Relaxed structures from a DFT study of an O vacancy in a stack of amorphous HfO2 between TiN(001) electrodes with 5.2 more O per nm²

They can include metastable forms and reference structures, such as a clean host or a free molecule. Learned potentials proposed many of the starting structures, and made any amorphous part.

A periodic cell (Hf53N65O117Ti65), relaxed in r2SCAN:
300
Lattice="10.79 0 0 0 10.79 0 0.7237 -0.3621 28.615" pbc="T T T"
N 2.097 10.201 0.017
Ti 4.341 10.663 0.011
N 3.89 1.894 0.133
Ti 10.084 3.116 0.05
N 9.674 5.198 0.08
N 2.999 6.054 0.098
N 7.202 6.866 0.121
Ti 2.495 8.146 0.067
N 8.853 9.355 0.115
N 6.336 0.244 0.202
N 10.464 1.076 0.225
N 7.983 2.711 0.223
N 1.356 3.531 0.194
N 5.538 4.394 0.18
N 0.513 7.696 0.163
N 4.753 8.562 0.165
Ti 6.394 0.257 2.237
N 8.418 0.64 2.213
Ti 10.444 1.018 2.239
N 1.774 1.472 2.186
Ti 3.899 1.904 2.226
N 5.935 2.303 2.21
Ti 7.968 2.709 2.227
N 10.071 3.134 2.2
Ti 1.377 3.525 2.249
N 3.445 3.965 2.171
Ti 5.531 4.363 2.219
N 7.601 4.795 2.193
Ti 9.663 5.227 2.244
N 0.944 5.622 2.189
Ti 3.014 6.036 2.215
N 5.108 6.463 2.18
Ti 7.207 6.87 2.229
N 9.246 7.284 2.189
Ti 0.486 7.732 2.211
N 2.596 8.128 2.16
Ti 4.709 8.54 2.196
N 6.781 8.951 2.186
Ti 8.867 9.365 2.212
N 0.104 9.78 2.238
Ti 2.118 10.202 2.202
N 4.26 10.609 2.188
N 6.35 0.231 4.335
Ti 1.773 1.475 4.317
N 3.857 1.892 4.32
Ti 5.936 2.299 4.35
Ti 10.075 3.135 4.318
N 1.363 3.55 4.347
Ti 3.438 3.96 4.302
N 5.517 4.372 4.331
Ti 7.606 4.784 4.335
N 9.664 5.21 4.332
Ti 0.93 5.619 4.319
N 3.023 6.036 4.308
Ti 5.109 6.457 4.337
N 7.181 6.869 4.312
N 0.527 7.701 4.329
Ti 2.613 8.116 4.295
N 4.686 8.527 4.29
Ti 6.761 8.949 4.323
N 8.832 9.365 4.334
N 2.184 10.192 4.297
Ti 4.266 10.6 4.347
Ti 8.415 0.655 4.369
N 10.489 1.061 4.352
N 8.003 2.715 4.351
Ti 9.248 7.281 4.354
Ti 10.898 9.783 4.38
Ti 6.388 0.246 6.424
Ti 3.856 1.944 6.418
Ti 1.37 3.535 6.438
Ti 5.525 4.336 6.438
Ti 9.676 5.18 6.441
Ti 3.001 5.99 6.399
N 5.105 6.429 6.433
Ti 7.199 6.877 6.406
Ti 0.533 7.704 6.438
N 2.605 8.108 6.448
Ti 4.689 8.493 6.38
Ti 2.15 10.207 6.394
N 4.27 10.603 6.445
N 8.423 0.651 6.512
Ti 10.481 1.092 6.46
N 1.781 1.483 6.487
N 5.932 2.291 6.484
Ti 7.995 2.706 6.475
N 10.083 3.137 6.474
N 3.44 3.958 6.473
N 7.595 4.785 6.483
N 0.941 5.619 6.472
N 9.253 7.293 6.495
N 6.753 8.945 6.478
Ti 8.822 9.383 6.454
N 10.899 9.786 6.5
N 3.002 6.007 8.449
Ti 4.254 10.579 8.378
N 10.542 1.087 8.54
N 3.85 1.868 8.491
N 7.982 2.725 8.526
N 5.552 4.312 8.549
N 9.644 5.217 8.493
Ti 5.123 6.439 8.508
N 7.184 6.871 8.46
N 4.661 8.515 8.48
N 2.227 10.199 8.474
N 6.311 0.211 8.575
N 1.391 3.542 8.57
Ti 9.188 7.333 8.648
N 0.557 7.739 8.556
Ti 2.643 8.092 8.608
N 8.789 9.37 8.555
Ti 10.959 9.837 8.636
Ti 7.631 4.772 8.688
Ti 0.952 5.609 8.724
Ti 8.412 0.653 8.807
Ti 1.834 1.49 8.782
Ti 3.417 3.982 8.847
Ti 6.681 8.919 8.777
Ti 5.864 2.244 8.881
Ti 10.094 3.13 8.905
O 5.069 6.154 10.345
O 8.604 0.849 10.549
O 0.683 5.799 10.502
O 2.691 7.993 10.502
O 0.282 9.818 10.522
O 9.98 3.414 10.618
O 7.636 4.905 10.592
O 9.335 7.376 10.572
O 6.376 8.564 10.605
O 2.108 1.355 10.72
O 5.527 2.337 10.672
O 3.65 3.923 10.653
Hf 5.768 4.434 11.318
Hf 0.668 7.867 11.258
Hf 9.633 5.27 11.576
Hf 4.429 7.616 11.596
Hf 7.949 8.469 11.931
Hf 0.984 0.229 12.072
Hf 3.602 2.28 12.104
O 7.355 10.437 12.392
Hf 8.406 1.405 12.453
O 7.215 2.974 12.538
O 1.603 9.178 12.647
O 5.531 6.137 12.707
O 10.921 6.597 12.7
O 9.736 8.95 12.697
O 8.316 6.539 12.834
O 10.415 1.426 12.942
O 3.018 6.874 12.881
O 4.494 9.14 12.885
O 2.328 3.586 13.038
O 4.796 3.752 13.072
O 2.469 0.967 13.222
O 9.969 4.21 13.191
O 4.915 1.225 13.59
O 6.932 8.338 13.714
Hf 3.339 5.25 13.993
Hf 6.083 10.193 14.004
Hf 9.78 7.489 14.136
Hf 0.615 3.325 14.164
Hf 2.828 8.662 14.242
O 7.492 1.142 14.448
Hf 6.259 2.843 14.434
Hf 6.66 6.357 14.423
O 7.393 4.509 14.717
O 1.565 4.989 15.009
O 0.823 7.853 14.975
Hf 3.304 0.981 15.228
O 4.38 9.873 15.231
O 4.928 5.277 15.25
O 1.879 10.164 15.258
O 3.202 7.029 15.478
O 9.257 8.925 15.497
O 1.706 2.168 15.616
O 8.56 6.519 15.552
O 10.144 3.361 15.84
O 10.095 0.715 15.858
O 4.756 2.438 15.89
O 6.834 9.978 15.988
O 6.193 7.366 16.189
Hf 10.994 9.614 16.283
O 7.373 2.744 16.439
Hf 8.689 4.574 16.39
Hf 8.198 0.761 16.522
Hf 1.366 6.533 16.565
Hf 4.578 6.42 17.091
Hf 7.902 8.241 17.053
O 3.554 0.444 17.21
Hf 11.151 2.049 17.184
O 10.485 5.562 17.191
Hf 5.093 9.834 17.298
O 0.628 8.099 17.535
Hf 5.679 2.767 17.704
O 4.011 8.267 17.682
O 8.99 9.923 17.745
O 0.777 0.106 17.853
O 6.457 0.805 17.908
O 5.781 4.777 17.855
O 2.74 5.828 17.877
O 9.342 1.699 18.138
O 8.184 6.694 18.291
O 8.417 4.331 18.354
O 6.512 8.879 18.491
O 1.755 2.244 18.634
Hf 2.642 0.423 19.045
Hf 9.953 5.904 19.12
O 4.524 2.047 19.235
O 10.69 3.937 19.428
O 4.925 6.494 19.371
O 4.556 10.246 19.442
Hf 10.08 10.496 19.421
O 6.816 2.854 19.648
Hf 6.87 5.487 19.602
Hf 8.885 2.863 19.866
O 9.673 8.385 19.869
Hf 6.285 0.669 19.986
Hf 2.925 6.113 20.012
O 0.928 6.553 19.987
O 1.31 9.905 19.971
O 2.953 4.115 20.139
O 8.316 0.671 20.335
Hf 5.251 8.371 20.265
O 10.594 1.518 20.479
Hf 1.284 2.965 20.624
O 8.673 5.072 20.637
O 7.143 7.298 20.59
O 3.064 8.023 20.782
O 2.663 1.337 20.865
Hf 4.465 3.043 21.022
Hf 0.783 8.323 21.081
O 5.662 4.663 21.326
O 6.434 9.765 21.266
Hf 8.492 8.476 21.616
O 10.159 9.903 21.576
O 5.532 1.442 21.746
O 8.913 2.885 21.972
O 0.589 4.317 22.034
O 2.986 5.913 22.137
O 9.884 7.137 22.116
O 5.221 7.419 22.156
Hf 9.581 0.967 22.365
O 3.884 9.991 22.41
O 3.019 3 22.544
Hf 9.44 4.992 22.665
Hf 2.73 0.811 22.87
O 0.708 1.401 22.995
O 1.406 8.362 23.023
O 8.148 10.313 22.961
Hf 3.476 7.858 23.072
Hf 5.816 -0.155 23.159
Hf 5.873 5.61 23.167
O 7.735 5.994 23.193
Hf 2.013 4.732 23.466
O 4.239 1.162 24.202
O 10.894 5.736 24.185
O 6.424 3.775 24.252
O 6.829 1.129 24.405
O 9.299 3.882 24.414
O 3.945 4.507 24.4
O 6.569 9.199 24.449
O 9.449 1.178 24.531
O 1.868 -0.048 24.57
O 2.415 6.609 24.614
O 4.965 6.8 24.569
O 9.65 8.824 24.594
O 4.025 9.081 24.686
O 1.222 3.347 24.842
Hf 11.221 7.71 24.765
Hf 4.883 2.826 25.109
Hf 8.306 10.164 25.124
Hf 11.407 1.453 25.219
Hf 7.931 2.621 25.251
Hf 5.584 8.262 25.949
Hf 10.503 4.605 25.954
Hf 3.671 5.773 26.072
Hf 2.948 9.919 26.111
O 1.226 8.822 26.362
O 6.242 2.522 26.572
O 10.175 6.659 26.561
O 10.239 -0.209 26.736
O 2.266 1.041 26.744
O 8.081 0.972 26.738
O 8.491 4.201 26.73
O 7.506 8.802 26.724
O 10.642 2.663 26.799
O 4.031 3.769 26.758
O 1.693 5.236 26.751
O 5.691 6.241 26.789
O 3.595 7.795 26.812
O 4.947 10.143 26.787
Ti 11.351 9.547 28.051
Ti 9.129 0.38 28.221
Ti 6.723 1.896 28.246
Ti 10.005 6.867 28.369
Ti 8.295 4.421 28.52
Ti 2.455 1.134 28.587
Ti 4.172 3.573 28.603
Ti 1.674 5.228 28.592
Ti 5.888 6.097 28.583
Ti 7.531 8.603 28.555
